Relaxed structures from a DFT study of these cases:
- (cyclopentadienyl)tris(dimethylamido)hafnium adsorbed on a full inhibitor layer of butylamine (bound by BuNH2 → C4H10N* + ½ H2; 2.5 per nm²) on bare Ru(0001)
- the reaction HfCp(NMe2)3 → C11H22HfN3* + H* (by C-H scission; HfCp(NMe2)3 = (cyclopentadienyl)tris(dimethylamido)hafnium) at a full inhibitor layer of butylamine (bound by BuNH2 → C4H10N* + ½ H2; 2.5 per nm²) on bare Ru(0001)
- the reaction [C4H9N]H* + HfCp(NMe2)3 → [C4H9N]Hf(C5H5)(NMe2)2* + HNMe2 (HfCp(NMe2)3 = (cyclopentadienyl)tris(dimethylamido)hafnium) at a full inhibitor layer of butylamine (bound by BuNH2 → C4H10N* + ½ H2; 2.5 per nm²) on bare Ru(0001)
- the reaction HfCp(NMe2)3 → Hf(C5H5)(NMe2)2* + NMe2* (HfCp(NMe2)3 = (cyclopentadienyl)tris(dimethylamido)hafnium) at a full inhibitor layer of butylamine (bound by BuNH2 → C4H10N* + ½ H2; 2.5 per nm²) on bare Ru(0001)
- (cyclopentadienyl)tris(dimethylamido)hafnium adsorbed on a full inhibitor layer of butylamine (bound by BuNH2 → C4H10N* + ½ H2; 2.5 per nm²), less one molecule per cell, on bare Ru(0001)
- the reaction HfCp(NMe2)3 → C11H22HfN3* + H* (by C-H scission; HfCp(NMe2)3 = (cyclopentadienyl)tris(dimethylamido)hafnium) at a full inhibitor layer of butylamine (bound by BuNH2 → C4H10N* + ½ H2; 2.5 per nm²), less one molecule per cell, on bare Ru(0001)

They can include metastable forms and reference structures, such as a clean host or a free molecule. Learned potentials proposed many of the starting structures, and made any amorphous part.

A slab (C23H53HfN6Ru100), relaxed in r2SCAN+rVV10 with the first 50 atoms held:
183
Lattice="13.485 0 0 -6.7425 11.6784 0 0 0 27.5" pbc="T T F"
Ru 0 1.557 6
Ru 2.697 1.557 6
Ru 5.394 1.557 6
Ru 8.091 1.557 6
Ru 10.788 1.557 6
Ru -1.349 3.893 6
Ru 1.348 3.893 6
Ru 4.045 3.893 6
Ru 6.742 3.893 6
Ru 9.439 3.893 6
Ru -2.697 6.229 6
Ru 0 6.229 6
Ru 2.697 6.229 6
Ru 5.394 6.229 6
Ru 8.091 6.229 6
Ru -4.046 8.564 6
Ru -1.349 8.564 6
Ru 1.348 8.564 6
Ru 4.045 8.564 6
Ru 6.742 8.564 6
Ru -5.394 10.9 6
Ru -2.697 10.9 6
Ru 0 10.9 6
Ru 2.697 10.9 6
Ru 5.394 10.9 6
Ru 1.348 0.779 8.126
Ru 4.045 0.779 8.126
Ru 6.742 0.779 8.126
Ru 9.439 0.779 8.126
Ru 12.136 0.779 8.126
Ru 0 3.114 8.126
Ru 2.697 3.114 8.126
Ru 5.394 3.114 8.126
Ru 8.091 3.114 8.126
Ru 10.788 3.114 8.126
Ru -1.349 5.45 8.126
Ru 1.348 5.45 8.126
Ru 4.045 5.45 8.126
Ru 6.742 5.45 8.126
Ru 9.439 5.45 8.126
Ru -2.697 7.786 8.126
Ru 0 7.786 8.126
Ru 2.697 7.786 8.126
Ru 5.394 7.786 8.126
Ru 8.091 7.786 8.126
Ru -4.046 10.121 8.126
Ru -1.349 10.121 8.126
Ru 1.348 10.121 8.126
Ru 4.045 10.121 8.126
Ru 6.742 10.121 8.126
Ru 10.788 1.555 10.24
Ru -1.348 3.89 10.23
Ru 4.047 3.893 10.246
Ru 6.748 3.902 10.23
Ru 9.432 3.896 10.249
Ru 2.693 6.244 10.248
Ru -4.046 8.563 10.246
Ru -1.353 8.573 10.24
Ru 1.354 8.574 10.242
Ru -2.692 10.904 10.237
Ru 2.691 10.902 10.245
Ru 5.396 10.911 10.244
Ru -0.009 1.552 10.254
Ru 2.698 1.559 10.263
Ru 5.395 1.554 10.259
Ru 8.091 1.563 10.261
Ru 1.341 3.892 10.25
Ru -2.693 6.231 10.252
Ru 0.007 6.23 10.258
Ru 5.397 6.228 10.251
Ru 8.091 6.222 10.251
Ru 4.036 8.566 10.262
Ru 6.745 8.562 10.256
Ru -5.4 10.907 10.252
Ru -0.011 10.898 10.258
Ru 1.339 0.799 12.342
Ru 4.042 0.813 12.288
Ru 6.746 0.772 12.349
Ru 9.445 0.794 12.287
Ru -0.027 3.138 12.285
Ru 2.718 3.094 12.28
Ru 5.39 3.111 12.277
Ru 8.099 3.101 12.282
Ru 10.8 3.111 12.279
Ru 1.322 5.446 12.345
Ru 4.039 5.426 12.297
Ru -1.338 5.454 12.279
Ru 9.473 5.451 12.331
Ru -2.666 7.792 12.282
Ru -0.041 7.787 12.275
Ru 5.43 7.814 12.283
Ru 8.082 7.81 12.289
Ru -4.055 10.105 12.288
Ru 1.369 10.115 12.304
Ru 4.048 10.112 12.312
Ru 6.738 10.083 12.284
Ru 12.111 0.779 12.368
Ru 6.79 5.463 12.388
Ru -1.387 10.128 12.379
Ru 2.694 7.766 12.471
H 2.694 9.347 13.431
C 2.628 6.391 14.052
N 6.696 0.635 14.527
C 12.251 0.634 14.533
N 1.2 0.935 14.514
C 3.734 5.547 14.536
N 9.518 5.533 14.499
H 4.779 5.822 14.491
H -4.231 10.097 14.492
C -1.34 10.216 14.546
H 10.667 2.903 14.612
C 7.053 5.53 14.571
C 1.442 5.787 14.674
H 0.47 6.259 14.738
H 8.353 7.247 14.686
H -0.364 9.733 14.709
H 5.768 11.252 14.69
H 7.545 0.141 14.799
H 4.642 0.559 14.829
H 1.984 1.515 14.807
H -0.153 2.505 14.75
H 5.95 3.699 14.774
H -3.112 6.013 14.77
H 1.364 0.001 14.876
H 10.13 0.414 14.862
H 6.771 1.581 14.891
H 7.679 3.483 14.876
H 9.585 4.584 14.857
H -2.426 8.397 14.922
H 6.27 6.188 14.964
C 8.326 6.204 15.041
H 4.562 8.688 15.033
C -0.07 1.449 15.056
C -1.222 11.624 15.094
C 6.858 4.149 15.206
C 10.986 0.902 15.354
C 3.217 4.506 15.378
H 6.24 8.337 15.448
C -2.354 9.407 15.356
C 1.837 4.667 15.474
C -3.744 9.997 15.483
C 10.675 2.373 15.581
H 1.594 9.993 15.557
H 3.817 3.75 15.867
C 5.26 8.608 15.877
H 9.693 2.508 16.047
H -0.253 8.031 16.048
H -3.715 10.984 15.954
H 1.165 4.07 16.077
H 8.392 6.244 16.143
H -4.4 9.356 16.077
H -0.027 1.435 16.164
H 11.421 2.863 16.212
H -1.147 11.616 16.199
H 11.08 0.416 16.34
H 5.363 9.617 16.307
H -1.969 9.275 16.378
Hf 3.008 6.747 16.555
C 1.926 9.696 16.567
H 2.987 9.94 16.635
C 6.745 4.127 16.733
N 1.713 8.293 16.821
N 4.801 7.651 16.862
C 0.32 7.944 16.981
H 6.528 3.12 17.101
H 5.938 4.788 17.064
H 7.663 4.46 17.222
H 0.223 6.91 17.332
H 1.385 10.319 17.298
H 6.727 7.221 17.615
H -0.166 8.588 17.731
H 2.803 3.693 17.854
C 5.731 7.539 17.962
N 2.772 5.746 18.318
H 5.863 8.505 18.474
C 2.689 4.357 18.709
H 5.38 6.809 18.692
H 1.723 4.131 19.189
H 2.7 7.649 19.229
H 3.472 4.101 19.438
C 2.626 6.593 19.495
H 1.652 6.436 19.983
H 3.404 6.374 20.241

A slab (C23H53HfN6Ru100), relaxed in r2SCAN+rVV10 with the first 50 atoms held:
183
Lattice="13.485 0 0 -6.7425 11.6784 0 0 0 27.5" pbc="T T F"
Ru 0 1.557 6
Ru 2.697 1.557 6
Ru 5.394 1.557 6
Ru 8.091 1.557 6
Ru 10.788 1.557 6
Ru -1.349 3.893 6
Ru 1.348 3.893 6
Ru 4.045 3.893 6
Ru 6.742 3.893 6
Ru 9.439 3.893 6
Ru -2.697 6.229 6
Ru 0 6.229 6
Ru 2.697 6.229 6
Ru 5.394 6.229 6
Ru 8.091 6.229 6
Ru -4.046 8.564 6
Ru -1.349 8.564 6
Ru 1.348 8.564 6
Ru 4.045 8.564 6
Ru 6.742 8.564 6
Ru -5.394 10.9 6
Ru -2.697 10.9 6
Ru 0 10.9 6
Ru 2.697 10.9 6
Ru 5.394 10.9 6
Ru 1.348 0.779 8.126
Ru 4.045 0.779 8.126
Ru 6.742 0.779 8.126
Ru 9.439 0.779 8.126
Ru 12.136 0.779 8.126
Ru 0 3.114 8.126
Ru 2.697 3.114 8.126
Ru 5.394 3.114 8.126
Ru 8.091 3.114 8.126
Ru 10.788 3.114 8.126
Ru -1.349 5.45 8.126
Ru 1.348 5.45 8.126
Ru 4.045 5.45 8.126
Ru 6.742 5.45 8.126
Ru 9.439 5.45 8.126
Ru -2.697 7.786 8.126
Ru 0 7.786 8.126
Ru 2.697 7.786 8.126
Ru 5.394 7.786 8.126
Ru 8.091 7.786 8.126
Ru -4.046 10.121 8.126
Ru -1.349 10.121 8.126
Ru 1.348 10.121 8.126
Ru 4.045 10.121 8.126
Ru 6.742 10.121 8.126
Ru 10.789 1.555 10.24
Ru -1.348 3.89 10.23
Ru 4.047 3.893 10.246
Ru 6.748 3.902 10.23
Ru 9.432 3.896 10.249
Ru 2.693 6.245 10.249
Ru -4.047 8.562 10.246
Ru -1.353 8.573 10.241
Ru 1.354 8.574 10.241
Ru -2.692 10.904 10.237
Ru 2.691 10.902 10.244
Ru 5.396 10.911 10.245
Ru -0.009 1.552 10.255
Ru 2.698 1.559 10.263
Ru 5.394 1.554 10.259
Ru 8.091 1.563 10.261
Ru 1.341 3.892 10.25
Ru -2.693 6.231 10.253
Ru 0.007 6.23 10.258
Ru 5.397 6.229 10.251
Ru 8.091 6.222 10.251
Ru 4.036 8.565 10.262
Ru 6.745 8.562 10.257
Ru -5.4 10.907 10.252
Ru -0.011 10.898 10.257
Ru 1.341 0.798 12.341
Ru 4.043 0.812 12.288
Ru 6.747 0.771 12.348
Ru 9.446 0.792 12.286
Ru -0.027 3.138 12.285
Ru 2.719 3.095 12.28
Ru 5.39 3.11 12.278
Ru 8.099 3.101 12.282
Ru 10.802 3.11 12.28
Ru 1.321 5.447 12.344
Ru 4.039 5.426 12.295
Ru -1.338 5.453 12.28
Ru 9.473 5.451 12.332
Ru -2.666 7.792 12.283
Ru -0.041 7.786 12.275
Ru 5.429 7.812 12.284
Ru 8.082 7.81 12.289
Ru -4.055 10.105 12.288
Ru 1.369 10.115 12.303
Ru 4.047 10.111 12.313
Ru 6.738 10.083 12.286
Ru 12.112 0.778 12.371
Ru 6.788 5.463 12.388
Ru -1.387 10.128 12.379
Ru 2.693 7.765 12.474
H 2.69 9.345 13.434
C 2.62 6.394 14.059
N 6.708 0.629 14.526
C 12.261 0.623 14.536
N 1.21 0.933 14.512
C 3.722 5.541 14.535
N 9.513 5.527 14.5
H 4.768 5.812 14.493
H -4.22 10.098 14.493
C -1.329 10.209 14.546
H 10.612 2.862 14.61
C 7.046 5.527 14.571
C 1.431 5.794 14.68
H 0.46 6.267 14.742
H 8.349 7.241 14.693
H -0.355 9.719 14.704
H 5.782 11.24 14.687
H 7.56 0.136 14.79
H 4.657 0.549 14.844
H 1.991 1.517 14.802
H -0.148 2.496 14.756
H 5.941 3.695 14.765
H -3.117 6.006 14.773
H 1.381 0 14.874
H 10.147 0.378 14.89
H 6.784 1.574 14.892
H 7.669 3.479 14.871
H 9.58 4.577 14.855
H -2.419 8.392 14.923
H 6.264 6.186 14.963
C 8.32 6.196 15.044
C -0.062 1.44 15.058
H 4.523 8.74 15.064
C -1.205 11.614 15.099
C 6.849 4.145 15.201
C 11.002 0.882 15.368
C 3.201 4.5 15.374
H 6.206 8.359 15.428
C -2.345 9.403 15.357
C 1.821 4.668 15.475
C -3.734 9.994 15.484
C 10.673 2.351 15.587
H 1.55 10.001 15.636
H 3.798 3.738 15.858
C 5.24 8.628 15.888
H -3.705 10.979 15.958
H 9.709 2.474 16.092
H 1.146 4.07 16.074
H 8.388 6.231 16.146
H -0.272 8.021 16.097
H -4.392 9.352 16.075
H -0.017 1.421 16.165
H 11.435 2.864 16.179
H -1.12 11.601 16.203
H 5.366 9.623 16.347
H 11.115 0.406 16.357
H -1.96 9.27 16.379
Hf 3 6.738 16.562
C 1.908 9.68 16.63
C 6.732 4.114 16.728
H 2.971 9.921 16.677
N 4.793 7.648 16.856
N 1.699 8.272 16.856
C 0.308 7.917 17.024
H 6.525 3.102 17.091
H 5.916 4.763 17.06
H 7.645 4.455 17.22
H 0.216 6.876 17.355
H 1.388 10.289 17.387
H 6.731 7.204 17.567
H 2.799 3.673 17.836
H -0.173 8.545 17.791
C 5.74 7.507 17.938
N 2.798 5.721 18.322
H 5.876 8.458 18.477
C 2.733 4.329 18.703
H 5.402 6.754 18.651
H 1.794 4.101 19.231
H 2.746 7.615 19.253
H 3.553 4.062 19.386
C 2.682 6.557 19.51
H 1.722 6.39 20.023
H 3.48 6.332 20.233
